Relaxed structures from a DFT study of In on Hf's site near the interface of amorphous HfO2 on amorphous InGaZn4O7

They can include metastable forms and reference structures, such as a clean host or a free molecule. Learned potentials proposed many of the starting structures, and made any amorphous part.

A periodic cell (Ga11Hf39In12O157Zn44, charge +1), relaxed in r2SCAN:
263
Lattice="11 0 0 0 11 0 0 0 26.5684" pbc="T T T"
O 4.415 8.613 0.062
O 2.963 6.465 0.607
O 10.967 7.13 0.578
In 1.512 2.567 0.791
O 6.777 8.993 0.903
O 9.712 9.515 0.932
Zn 0.118 10.845 1.022
Zn 7.33 7.132 1.121
O 6.165 5.572 1.317
Zn 2.844 8.39 1.317
O 1.867 10.008 1.307
Zn 5.877 1.824 1.43
O 1.303 4.512 1.43
O 5.177 10.998 1.518
In 7.976 10.548 1.585
Zn 4.395 6.006 1.932
O 10.849 1.626 1.987
Zn 3.312 0.076 2.091
Zn 10.157 7.94 2.202
O 7.773 1.48 2.304
O 2.614 1.88 2.44
Zn 5.534 9.185 2.475
O 5.358 3.278 2.58
Ga 9.284 2.392 2.747
O 8.869 4.154 2.68
Zn 6.896 4.382 2.703
O 8.402 7.279 2.798
O 4.22 7.846 2.779
Zn 1.439 5.199 3.192
O 3.418 5.477 3.611
O 7.029 9.981 3.579
Zn 0.964 1.86 3.678
In 3.698 3.241 3.734
O 0.084 6.512 3.67
O 10.25 9.177 3.938
O 3.953 10.583 3.967
In 9.002 5.726 4.13
Zn 5.748 0.249 4.367
O 1.682 3.55 4.419
Zn 8.177 8.694 4.439
O 9.934 1.89 4.489
Ga 3.666 7.153 4.476
O 7.042 4.898 4.633
O 2.179 8.356 4.591
Zn 10.108 10.957 4.693
Ga 0.39 7.949 4.793
O 4.985 2.075 5.026
O 1.251 0.322 5.068
Ga 2.716 10.057 5.156
Zn 6.315 3.381 5.482
O 8.213 7.217 5.685
O 5.011 7.423 5.686
Zn 0.971 4.674 5.914
O 9.977 4.959 5.871
Zn 9.506 3.061 6.078
Zn 6.47 6.163 6.092
O 8.862 10.444 6.096
O 2.228 6.046 6.413
O 5.978 10.862 6.379
Ga 1.147 1.35 6.628
O 0.022 7.942 6.588
O 7.72 2.445 6.738
Zn 4.633 1.305 6.756
Zn 5.32 9.008 6.76
Ga 7.647 0.533 6.934
O 0.393 2.977 6.922
O 5.304 4.537 6.896
O 3.296 9.569 6.871
In 9.402 6.57 7.328
Zn 10.12 9.572 7.33
O 2.815 1.181 7.404
Zn 3.649 5.298 7.478
Zn 1.878 7.583 7.62
O 0.124 0.249 7.71
O 7.569 5.555 8.016
In 6.548 3.68 8.431
O 6.292 8.356 8.382
Ga 2.629 10.465 8.45
O 5.211 2.039 8.485
Zn 0.584 3.887 8.698
O 10.626 5.571 8.737
O 9.342 8.413 8.745
O 7.688 0.288 8.754
O 2.542 4.145 8.942
O 3.478 6.887 8.904
O 1.476 9.051 8.862
Zn 3.283 2.36 9.17
Ga 0.214 0.915 9.433
Zn 4.576 8.377 9.476
Zn 5.745 0.568 9.592
In 6.667 6.492 9.649
O 4.188 10.282 9.575
O 2.016 0.782 9.821
O 10.607 2.58 9.786
In 7.657 9.364 9.816
O 5.32 4.897 10.094
In 10.882 8.919 10.252
Zn 8.244 1.386 10.425
O 7.32 3.133 10.437
O 10.116 10.87 10.424
In 3.274 5.473 10.467
Ga 10.229 5.9 10.473
O 8.384 6.136 10.895
O 5.995 8.057 10.917
O 4.038 2.12 11.008
O 0.505 7.102 11.046
O 6.879 0.018 11.106
Zn 5.531 3.353 11.413
In 3.368 0.065 11.479
O 8.895 8.871 11.511
Zn 10.712 2.615 11.733
Zn 8.354 4.296 11.666
O 10.384 4.54 11.731
O 1.683 9.788 11.848
Zn 2.056 7.93 12.05
O 3.722 6.89 12.126
O 2.281 4.563 12.192
O 9.036 1.608 12.309
Zn 9.351 10.626 12.257
Zn 2.721 2.685 12.446
Zn 8.236 7.383 12.555
Ga 5.135 8.04 12.653
O 4.685 9.889 12.663
O 0.976 1.71 12.905
Zn 6.425 10.826 12.978
Zn 0.554 5.472 13.082
O 4.969 3.983 13.23
O 3.64 1.227 13.478
O 6.488 7.006 13.462
Zn 1.081 10.73 13.468
O 8.08 4.128 13.577
Zn 3.507 5.335 13.557
O 1.403 7.22 13.714
O 9.558 6.686 13.825
O 6.514 1.63 13.861
Ga 8.231 2.3 13.886
O 10.253 10.005 13.875
Zn 6.365 5.024 14.15
Zn 10.729 8.127 14.337
O 7.242 9.599 14.28
O 10.962 4.35 14.611
Zn 4.07 10.379 14.641
O 4.532 8.328 14.679
Hf 4.789 2.292 14.798
In 0.564 2.432 14.857
O 2.124 10.011 14.962
O 9.437 1.575 15.108
O 2.715 2.908 15.242
Hf 9.312 5.299 15.314
Hf 2.584 7.827 15.348
O 3.145 5.88 15.37
Hf 8.837 10.301 15.427
Hf 6.589 7.885 15.509
O 7.326 5.946 15.66
O 5.306 3.929 15.945
O 4.841 0.686 16.031
O 0.692 7.915 16.114
O 8.55 8.352 16.106
O 8.308 3.753 16.213
O 0.79 1.27 16.454
O 7.67 0.506 16.559
O 2.496 3.317 16.648
O 10.348 9.995 16.678
O 5.326 6.563 16.975
O 5.982 9.117 17.013
Hf 1.401 10.352 17.019
Hf 3.664 4.951 17.148
O 9.851 6.024 17.087
O 2.999 8.837 17.102
Hf 8.889 2.094 17.277
Hf 6.772 4.718 17.405
Hf 10.229 7.995 17.52
Hf 5.948 0.103 17.696
O 10.408 3.51 18.015
Hf 4.544 8.008 18.173
O 7.394 2.893 18.346
O 2.211 0.572 18.356
O 10.185 1.008 18.442
Hf 1.076 2.207 18.351
O 3.067 6.394 18.419
O 5.058 4.329 18.494
O 0.576 9.26 18.645
O 7.777 5.873 18.742
O 8.86 8.669 18.943
O 2.391 3.873 18.977
O 4.788 9.929 18.956
O 7.516 0.314 19.061
O 5.165 1.528 19.171
Hf 9.688 5.113 19.153
O 0.244 6.712 19.195
Hf 9.34 10.627 19.66
O 5.666 7.452 19.823
Hf 4.224 3.24 20.016
Hf 1.851 5.656 20.087
Hf 7.717 7.662 20.281
O 0.737 1.986 20.418
Hf 7.265 2.046 20.4
O 8.756 3.645 20.389
Hf 1.154 8.843 20.482
Hf 4.416 0.024 20.559
O 0.042 4.653 20.704
O 2.49 10.305 20.749
O 2.719 7.526 20.772
O 9.021 1.158 20.935
O 9.027 6.376 20.938
O 5.907 3.482 21.068
O 10.911 10.365 21.058
O 3.404 1.72 21.158
O 3.465 4.828 21.204
O 8.378 9.524 21.309
O 6.201 0.547 21.44
Hf 10.184 2.758 21.492
Hf 4.726 7.425 21.687
Hf 1.639 0.802 21.873
O 4.809 9.466 21.856
O 10.998 7.93 22.039
O 6.779 7.954 22.155
O 1.402 5.853 22.356
Hf 10.201 5.904 22.507
O 5.695 5.899 22.616
O 7.711 2.524 22.669
Hf 6.692 10.018 22.674
O 1.604 3.042 22.81
Hf 9.995 9.889 22.916
O 10.853 1.121 22.956
Hf 6.477 4.09 22.992
Hf 2.824 4.482 23.135
O 1.456 9.692 23.077
O 10.271 3.933 23.174
O 3.637 7.471 23.399
O 8.27 5.498 23.456
Hf 1.591 7.649 23.458
O 4.581 3.449 23.6
O 8.335 10.897 23.564
O 2.481 0.881 23.777
O 8.915 8.264 23.788
Hf 7.154 7.107 24.119
O 5.726 0.619 24.251
Hf 0.444 2.457 24.505
O 10.975 6.731 24.5
O 6.152 8.935 24.48
Hf 7.726 1.514 24.617
O 2.466 5.703 24.764
Hf 4.08 1.847 24.856
Zn 9.098 4.165 24.9
O 10.729 9.783 24.88
O 7.153 3.587 24.982
O 9.507 2.121 25.124
Hf 1.841 10.406 25.064
O 5.642 6.113 25.236
O 2.099 8.377 25.314
O 2.362 2.986 25.429
Hf 3.946 7.138 25.433
O 10.958 4.149 25.708
Hf 9.874 8.13 25.683
O 3.674 0.042 25.827
O 8.203 7.044 25.935
O 0.836 0.952 26.041
Hf 5.585 10.196 26.044
O 7.288 0.413 26.31
Zn 5.906 4.406 26.288
Hf 1.094 5.685 26.35
O 5.047 2.642 26.405

A periodic cell (Ga11Hf39In12O157Zn44, net moment 1 μB), relaxed in r2SCAN:
263
Lattice="11 0 0 0 11 0 0 0 26.5684" pbc="T T T"
O 4.408 8.608 0.143
O 10.966 7.103 0.571
O 2.965 6.468 0.658
In 1.464 2.519 0.834
O 6.786 8.961 0.911
O 9.719 9.484 0.893
Zn 0.149 10.785 1.038
Zn 7.34 7.098 1.113
O 6.173 5.541 1.319
Zn 5.902 1.784 1.423
Zn 2.861 8.361 1.435
O 1.87 9.965 1.436
O 1.299 4.479 1.475
O 5.172 10.97 1.522
In 7.992 10.508 1.587
O 10.852 1.571 2.021
Zn 4.426 6.009 1.972
Zn 3.323 0.059 2.133
Zn 10.169 7.921 2.186
O 7.796 1.438 2.315
O 2.617 1.857 2.468
Zn 5.536 9.136 2.486
O 5.396 3.231 2.582
O 8.897 4.124 2.674
Zn 6.922 4.356 2.692
Ga 9.296 2.36 2.769
O 8.421 7.255 2.785
O 4.235 7.801 2.872
Zn 1.465 5.175 3.22
O 3.447 5.419 3.614
O 7.036 9.954 3.577
Zn 0.98 1.84 3.707
In 3.725 3.21 3.73
O 0.109 6.506 3.658
O 10.254 9.174 3.912
O 3.97 10.59 4
In 9.039 5.709 4.117
Zn 5.772 0.235 4.367
O 1.711 3.523 4.445
Zn 8.2 8.687 4.44
O 9.95 1.882 4.513
O 7.085 4.884 4.617
Ga 3.616 7.054 4.592
O 2.182 8.357 4.563
Zn 10.132 10.944 4.706
Ga 0.397 7.956 4.771
O 5.017 2.059 5.027
O 1.252 0.3 5.089
Ga 2.723 10.038 5.159
Zn 6.353 3.364 5.455
O 8.267 7.204 5.666
O 5.038 7.384 5.714
Zn 1.037 4.69 5.918
O 10.039 4.966 5.861
Zn 9.548 3.074 6.096
Zn 6.519 6.147 6.084
O 8.885 10.404 6.093
O 2.36 6.104 6.26
O 5.993 10.851 6.378
Ga 1.162 1.359 6.638
O 0.081 7.949 6.577
O 7.752 2.43 6.721
Zn 5.348 8.992 6.738
Zn 4.658 1.313 6.763
Ga 7.676 0.513 6.915
O 0.438 3.001 6.931
O 5.331 4.502 6.855
O 3.277 9.495 6.875
In 9.455 6.58 7.318
O 2.835 1.137 7.385
Zn 10.182 9.581 7.355
Zn 3.698 5.31 7.453
Zn 1.988 7.68 7.541
O 0.086 0.312 7.717
O 7.607 5.54 7.947
O 6.33 8.361 8.348
In 6.56 3.665 8.399
O 5.209 2.026 8.507
Ga 2.653 10.472 8.453
O 7.702 0.286 8.73
Zn 0.626 3.893 8.724
O 10.657 5.571 8.731
O 9.382 8.406 8.739
O 2.591 4.162 8.849
O 3.491 6.919 8.832
O 1.458 9.097 8.844
Zn 3.3 2.379 9.206
Ga 0.229 0.944 9.454
Zn 4.622 8.38 9.461
Zn 5.759 0.536 9.583
In 6.709 6.472 9.579
O 4.195 10.277 9.565
O 2.037 0.793 9.818
In 7.694 9.354 9.791
O 10.697 2.616 9.86
O 5.327 4.901 9.985
In 10.911 8.951 10.286
Zn 8.262 1.387 10.39
O 7.351 3.145 10.382
In 3.28 5.512 10.413
O 10.1 10.887 10.394
Ga 10.256 5.923 10.465
O 8.399 6.147 10.861
O 6.054 7.995 10.864
O 0.518 7.129 11.048
O 4.002 2.165 11.066
O 6.909 10.997 11.074
Zn 5.556 3.371 11.348
In 3.328 0.051 11.504
O 8.905 8.883 11.503
Zn 8.38 4.302 11.629
O 10.38 4.578 11.733
Zn 10.765 2.662 11.838
O 1.59 9.833 11.903
O 2.233 4.644 12.029
O 3.702 6.91 12.065
Zn 2.075 7.984 12.074
O 9.057 1.633 12.246
Zn 9.342 10.653 12.238
Zn 2.656 2.709 12.448
Zn 8.212 7.396 12.524
O 4.686 9.775 12.498
Ga 5.133 7.994 12.564
Zn 6.323 10.797 12.915
Zn 0.593 5.508 13.04
O 0.961 1.811 13.087
O 5.145 4.107 13.105
O 3.663 0.953 13.476
Zn 3.474 5.204 13.544
O 6.466 7.076 13.485
Zn 1.001 10.876 13.545
O 6.43 1.678 13.601
O 8.147 4.135 13.554
O 1.365 7.278 13.713
Ga 8.158 2.298 13.755
O 9.476 6.73 13.842
O 10.161 10.017 13.881
Zn 6.448 5.088 14.077
O 3.01 3.331 14.336
Zn 10.686 8.161 14.273
O 7.07 9.663 14.332
Hf 4.777 2.335 14.611
O 10.995 4.466 14.626
Zn 4.017 10.373 14.641
O 4.409 8.4 14.708
O 8.993 1.363 15.074
In 1.162 2.849 15.123
O 2.006 10.102 15.056
Hf 9.315 5.332 15.325
O 3.107 5.937 15.349
Hf 2.505 7.852 15.379
Hf 8.691 10.286 15.382
Hf 6.45 7.844 15.564
O 7.272 5.895 15.676
O 5.269 3.866 15.93
O 4.834 0.795 15.986
O 0.57 7.95 16.091
O 8.414 8.328 16.135
O 8.376 3.749 16.196
O 0.325 1.52 16.43
O 10.211 10.034 16.641
O 7.698 0.384 16.902
O 5.26 6.62 16.943
O 2.131 3.497 16.951
Hf 3.591 4.847 17.015
O 5.816 9.141 17.003
Hf 1.217 10.421 16.994
Hf 9.092 2.056 17.096
O 9.82 6.046 17.149
O 2.81 8.803 17.193
Hf 6.748 4.571 17.388
Hf 10.096 8.036 17.462
Hf 5.765 0.099 17.659
O 10.341 3.553 18.12
O 2.115 0.704 18.153
Hf 4.405 7.957 18.196
O 7.438 2.754 18.262
Hf 1.023 2.351 18.431
O 3.028 6.237 18.386
O 10.136 1.006 18.514
O 4.979 4.229 18.456
O 7.688 5.761 18.739
O 0.349 9.386 18.66
O 8.774 8.632 18.937
O 4.632 9.928 18.931
O 7.374 0.092 19.082
O 5.127 1.521 19.199
Hf 9.602 5.13 19.206
O 0.305 6.832 19.336
O 2.294 3.765 19.437
Hf 9.393 10.555 19.642
O 5.631 7.459 19.813
Hf 4.201 3.249 20.073
Hf 1.852 5.649 20.135
Hf 7.229 2.034 20.262
Hf 7.658 7.681 20.309
O 8.658 3.638 20.391
Hf 1.084 8.749 20.407
O 0.638 1.978 20.51
O 2.395 10.308 20.61
Hf 4.36 10.972 20.568
O 2.755 7.581 20.662
O 10.939 4.683 20.775
O 8.928 1.101 20.866
O 8.972 6.391 20.953
O 5.929 3.409 21.107
O 10.874 10.315 21.081
O 3.381 1.67 21.199
O 3.654 5.065 21.217
O 8.354 9.487 21.313
O 6.217 0.494 21.368
Hf 10.03 2.706 21.55
Hf 4.702 7.334 21.669
Hf 1.594 0.748 21.831
O 4.73 9.438 21.876
O 10.972 7.943 22.073
O 6.711 7.968 22.17
O 1.435 5.907 22.33
Hf 10.223 5.868 22.481
O 7.875 2.52 22.703
O 5.785 5.867 22.662
Hf 6.61 10.028 22.705
O 10.848 1.14 22.949
O 1.775 3.226 22.94
Hf 9.922 9.838 22.899
Hf 6.57 4.043 22.987
O 1.582 9.698 23.039
Hf 2.989 4.657 23.149
O 10.329 3.903 23.204
O 3.605 7.297 23.377
O 8.307 5.464 23.462
Hf 1.566 7.68 23.471
O 4.653 3.461 23.631
O 8.304 10.857 23.573
O 2.369 0.97 23.794
O 8.867 8.233 23.793
Hf 7.122 7.058 24.101
O 5.743 0.578 24.206
Hf 0.556 2.461 24.476
O 10.988 6.702 24.502
O 6.08 8.875 24.51
Hf 7.781 1.493 24.651
Hf 4.07 1.865 24.846
O 10.766 9.683 24.802
Zn 9.158 4.118 24.907
O 2.487 5.667 24.855
O 7.197 3.563 24.995
Hf 1.844 10.414 25.025
O 9.565 2.078 25.122
O 5.615 6.1 25.264
O 2.155 8.392 25.296
Hf 3.934 7.154 25.479
O 2.414 2.908 25.574
O 0.008 4.093 25.745
Hf 9.861 8.075 25.666
O 3.683 0.009 25.759
O 8.196 6.985 25.925
O 0.83 0.884 26.058
Hf 5.576 10.171 26.055
O 7.287 0.382 26.32
Zn 5.915 4.382 26.273
O 5.11 2.586 26.377
Hf 1.109 5.642 26.398

A periodic cell (Ga11Hf39In12O157Zn44, charge +1), relaxed in HSE06:
263
Lattice="11 0 0 0 11 0 0 0 26.5684" pbc="T T T"
O 4.407 8.613 0.066
O 10.954 7.133 0.538
O 2.958 6.478 0.602
In 1.519 2.524 0.849
O 6.781 8.986 0.886
O 9.725 9.517 0.861
Zn 0.176 10.806 1.036
Zn 7.344 7.117 1.098
O 6.167 5.562 1.31
Zn 5.889 1.806 1.439
Zn 2.868 8.394 1.353
O 1.314 4.49 1.453
O 1.869 9.98 1.486
In 7.992 10.528 1.546
O 5.161 10.988 1.506
Zn 4.404 6.02 1.935
O 10.889 1.605 1.997
Zn 3.324 0.069 2.187
Zn 10.18 7.933 2.184
O 7.826 1.449 2.256
O 2.634 1.878 2.487
Zn 5.559 9.182 2.475
O 5.386 3.247 2.602
Ga 9.314 2.37 2.74
O 8.892 4.128 2.671
Zn 6.912 4.375 2.698
O 8.434 7.248 2.77
O 4.245 7.842 2.793
Zn 1.468 5.18 3.218
O 3.45 5.468 3.612
O 7.061 9.97 3.56
Zn 0.984 1.856 3.732
O 0.111 6.51 3.661
In 3.732 3.233 3.759
O 10.273 9.166 3.921
O 3.98 10.565 4.029
In 9.039 5.7 4.114
Zn 5.776 0.218 4.408
O 1.726 3.547 4.44
Zn 8.213 8.659 4.397
O 9.962 1.876 4.478
Ga 3.688 7.141 4.489
O 7.085 4.87 4.62
O 2.204 8.344 4.617
Zn 10.133 10.938 4.721
Ga 0.411 7.942 4.788
O 1.269 0.308 5.128
O 4.997 2.075 5.056
Ga 2.731 10.037 5.206
Zn 6.352 3.364 5.496
O 8.269 7.189 5.656
O 5.058 7.41 5.662
O 10.016 4.937 5.846
Zn 1.009 4.649 5.953
Zn 9.545 3.041 6.09
Zn 6.513 6.141 6.067
O 8.912 10.444 6.132
O 2.266 6.032 6.419
O 6.008 10.852 6.387
O 0.048 7.939 6.581
Ga 1.169 1.324 6.699
O 7.753 2.412 6.748
Zn 4.657 1.296 6.792
Zn 5.343 8.988 6.758
O 5.354 4.519 6.902
O 3.318 9.54 6.91
Ga 7.674 0.502 6.963
O 0.421 2.959 6.957
In 9.458 6.549 7.298
O 2.84 1.135 7.448
Zn 10.164 9.563 7.38
Zn 3.679 5.263 7.486
Zn 1.9 7.564 7.653
O 0.134 0.257 7.79
O 7.645 5.503 7.968
In 6.587 3.637 8.416
O 6.335 8.33 8.353
O 5.241 2.01 8.527
Ga 2.659 10.44 8.502
O 10.711 5.592 8.702
O 7.684 0.232 8.77
Zn 0.632 3.872 8.761
O 9.394 8.408 8.786
O 2.607 4.114 8.934
O 3.524 6.875 8.891
O 1.474 9.051 8.9
Zn 3.326 2.33 9.238
Ga 0.255 0.924 9.51
Zn 4.627 8.365 9.465
Zn 5.774 0.533 9.649
In 6.724 6.466 9.55
O 4.206 10.256 9.625
In 7.697 9.333 9.823
O 2.05 0.75 9.875
O 10.668 2.582 9.873
O 5.403 4.871 10.047
In 10.907 8.981 10.334
O 7.39 3.053 10.378
Ga 10.277 5.958 10.421
Zn 8.331 1.32 10.467
In 3.357 5.473 10.45
O 10.089 10.942 10.5
O 8.428 6.168 10.809
O 6.094 7.987 10.851
O 4.068 2.081 11.089
O 0.49 7.15 11.097
O 6.954 10.999 11.149
Zn 5.596 3.31 11.376
Zn 8.428 4.291 11.48
O 8.928 8.883 11.517
In 3.341 0 11.564
O 10.415 4.564 11.64
Zn 10.726 2.631 11.862
O 1.606 9.798 11.941
O 2.294 4.621 12.046
O 3.734 6.908 12.069
Zn 2.081 7.947 12.104
Zn 9.309 10.617 12.348
Zn 2.714 2.676 12.426
Zn 8.276 7.365 12.506
Ga 5.172 7.982 12.522
O 9.08 1.606 12.556
O 4.725 9.752 12.576
O 1.021 1.75 12.98
Zn 0.616 5.467 12.962
Zn 6.358 10.816 13.004
O 5.115 4.016 13.155
O 8.082 4.244 13.363
O 3.709 0.909 13.533
O 6.497 7.069 13.459
Zn 3.445 5.123 13.624
Zn 0.997 10.811 13.613
O 6.49 1.666 13.789
O 1.419 7.181 13.751
Ga 8.135 2.459 13.926
Zn 6.418 5.137 13.909
O 9.492 6.646 13.85
O 10.177 9.88 13.941
Zn 10.73 8.026 14.34
O 7.16 9.564 14.31
O 2.981 3.261 14.352
O 10.978 4.365 14.485
Hf 4.758 2.314 14.693
Zn 4.001 10.3 14.675
O 4.441 8.307 14.787
In 1.097 2.746 14.962
O 2.037 9.883 15.036
Hf 9.248 5.136 15.175
Hf 2.539 7.744 15.412
O 3.098 5.818 15.455
Hf 6.495 7.826 15.517
Hf 8.768 10.133 15.456
O 9.909 1.051 15.581
O 8.545 3.184 15.619
O 7.211 5.705 15.632
O 0.332 0.892 15.671
O 4.758 0.771 16.058
O 5.053 3.813 16.114
O 8.422 8.2 16.136
O 0.602 7.826 16.181
O 7.593 0.548 16.336
O 1.822 3.33 16.837
O 10.183 9.795 16.832
O 9.632 5.827 17.016
O 5.389 6.701 17.005
O 5.912 9.193 16.973
Hf 1.207 10.173 16.997
Hf 3.319 4.664 17.112
O 2.862 8.797 17.204
Hf 8.814 1.969 17.325
Hf 6.494 4.889 17.454
Hf 10.111 7.796 17.546
Hf 5.902 0.159 17.565
O 1.974 0.709 17.915
O 10.244 3.415 18.067
O 7.431 3.205 18.16
Hf 4.483 8.066 18.161
O 10.296 0.928 18.342
O 2.92 6.271 18.319
Hf 0.952 2.308 18.476
O 4.853 4.433 18.531
O 0.487 9.161 18.75
O 7.664 0.595 18.791
O 7.659 5.984 18.794
O 8.768 8.68 18.923
O 4.774 10.02 18.91
O 0.08 6.524 19.062
O 5.228 1.617 19.199
O 2.324 3.83 19.201
Hf 9.506 5.038 19.15
Hf 9.377 10.594 19.596
O 5.581 7.503 19.812
Hf 1.782 5.694 20.017
Hf 4.208 3.337 20.098
Hf 7.223 2.076 20.346
Hf 7.655 7.66 20.253
O 8.63 3.646 20.427
Hf 4.442 0.083 20.534
O 0.67 2.048 20.499
O 2.701 7.581 20.64
Hf 1.212 8.976 20.561
O 2.459 10.507 20.574
O 10.907 4.651 20.738
O 8.984 1.159 20.835
O 8.973 6.4 20.939
O 5.92 3.52 21.094
O 10.87 10.443 21.054
O 3.422 1.774 21.174
O 3.506 5.003 21.199
O 8.35 9.557 21.265
O 6.25 0.545 21.378
Hf 10.051 2.755 21.562
Hf 4.687 7.424 21.668
O 4.746 9.509 21.83
Hf 1.643 0.893 21.877
O 10.964 8 22.035
O 6.715 8.003 22.129
O 1.361 5.921 22.306
Hf 10.191 5.894 22.453
O 5.728 5.928 22.612
O 7.773 2.546 22.662
Hf 6.636 10.036 22.679
Hf 9.903 9.9 22.849
O 1.675 3.149 22.895
O 1.626 9.707 22.923
O 10.859 1.177 22.964
Hf 6.513 4.117 22.994
Hf 2.861 4.625 23.113
O 10.266 3.948 23.205
O 3.557 7.346 23.344
O 8.249 5.506 23.441
Hf 1.513 7.686 23.465
O 8.295 10.916 23.542
O 4.578 3.518 23.621
O 2.472 0.961 23.76
O 8.834 8.312 23.774
Hf 7.114 7.116 24.085
O 5.719 0.643 24.217
Hf 0.47 2.489 24.534
O 10.93 6.738 24.469
O 6.077 8.935 24.459
Hf 7.726 1.526 24.631
O 10.809 9.682 24.713
O 2.414 5.708 24.796
Hf 4.078 1.9 24.861
Zn 9.103 4.178 24.905
O 7.162 3.593 24.971
Hf 1.864 10.442 24.958
O 9.512 2.119 25.122
O 5.606 6.13 25.22
O 2.145 8.432 25.262
Hf 3.907 7.158 25.425
O 2.362 2.943 25.548
Hf 9.849 8.126 25.641
O 10.947 4.144 25.734
O 3.665 0.046 25.772
O 8.191 7.028 25.894
O 0.835 0.892 26.013
Hf 5.56 10.198 26.046
O 7.278 0.392 26.286
Zn 5.906 4.423 26.27
O 5.09 2.634 26.394
Hf 1.083 5.656 26.394
